Relaxed crystal structures

Tl5Te3 (I4/mcm), relaxed in r2SCAN:
{"group": "I4/mcm", "cell": {"a": 9.081, "c": 12.76}, "sites": [["Tl", "4c", 0, 0, 0], ["Tl", "16l", 0.1479, 0.6479, 0.1574], ["Te", "4a", 0, 0, 0.25], ["Te", "8h", 0.3409, 0.8409, 0]]}

Zr5Tl3 (I4/mcm), no spin, relaxed in r2SCAN:
{"group": "I4/mcm", "cell": {"a": 11.367, "c": 5.673}, "sites": [["Zr", "4b", 0, 0.5, 0.25], ["Zr", "16k", 0.0779, 0.2248, 0], ["Tl", "4a", 0, 0, 0.25], ["Tl", "8h", 0.1653, 0.6653, 0]]}

Pt3Tl4Bi2 (I4/mcm), relaxed in r2SCAN:
{"group": "I4/mcm", "cell": {"a": 6.684, "c": 19.79}, "sites": [["Pt", "4b", 0, 0.5, 0.25], ["Pt", "8f", 0, 0, 0.0779], ["Bi", "8h", 0.1661, 0.6661, 0], ["Tl", "16l", 0.2565, 0.7565, 0.1663]]}

PtTl2 (I4/mcm), relaxed in r2SCAN:
{"group": "I4/mcm", "cell": {"a": 6.646, "c": 19.597}, "sites": [["Pt", "4b", 0, 0.5, 0.25], ["Pt", "8f", 0, 0, 0.0781], ["Tl", "8h", 0.1674, 0.6674, 0], ["Tl", "16l", 0.2549, 0.7549, 0.1651]]}
